Relaxed crystal structures

Co3RuO8 (Immm), relaxed in r2SCAN:
{"group": "Immm", "cell": {"a": 5.8, "b": 6.116, "c": 6.081}, "sites": [["Ru", "2a", 0, 0, 0], ["Co", "2b", 0, 0.5, 0.5], ["Co", "4f", 0.2496, 0.5, 0], ["O", "4i", 0, 0, 0.3083], ["O", "4j", 0.5, 0, 0.3052], ["O", "8n", 0.2554, 0.1976, 0]]}

CoO2 (P42/mnm), relaxed in r2SCAN:
{"group": "P4_2/mnm", "cell": {"a": 4.241, "c": 2.841}, "sites": [["Co", "2a", 0, 0, 0], ["O", "4f", 0.3044, 0.3044, 0]]}

FeRh3O8 (Immm), relaxed in r2SCAN:
{"group": "Immm", "cell": {"a": 6.062, "b": 6.268, "c": 6.3}, "sites": [["Fe", "2a", 0, 0, 0], ["Rh", "2b", 0, 0.5, 0.5], ["Rh", "4f", 0.249, 0.5, 0], ["O", "4i", 0, 0, 0.2976], ["O", "4j", 0.5, 0, 0.3049], ["O", "8n", 0.2411, 0.1898, 0]]}

Co3OsO8 (Immm), relaxed in r2SCAN:
{"group": "Immm", "cell": {"a": 5.827, "b": 6.147, "c": 6.089}, "sites": [["Os", "2a", 0, 0, 0], ["Co", "2b", 0, 0.5, 0.5], ["Co", "4f", 0.2473, 0.5, 0], ["O", "4i", 0, 0, 0.3061], ["O", "4j", 0.5, 0, 0.3046], ["O", "8n", 0.2531, 0.1963, 0]]}

FeIr3O8 (Immm), relaxed in r2SCAN:
{"group": "Immm", "cell": {"a": 6.262, "b": 6.35, "c": 6.373}, "sites": [["Fe", "2a", 0, 0, 0], ["Ir", "2b", 0, 0.5, 0.5], ["Ir", "4f", 0.2532, 0.5, 0], ["O", "4i", 0, 0, 0.3092], ["O", "4j", 0.5, 0, 0.3072], ["O", "8n", 0.2512, 0.1955, 0]]}

FeO2 (P42/mnm), relaxed in r2SCAN:
{"group": "P4_2/mnm", "cell": {"a": 4.626, "c": 2.761}, "sites": [["Fe", "2a", 0, 0, 0], ["O", "4f", 0.316, 0.316, 0]]}

RhO2 (P42/mnm), relaxed in PBEsol:
{"group": "P4_2/mnm", "cell": {"a": 4.465, "c": 3.079}, "sites": [["Rh", "2a", 0, 0, 0], ["O", "4f", 0.3071, 0.3071, 0]]}
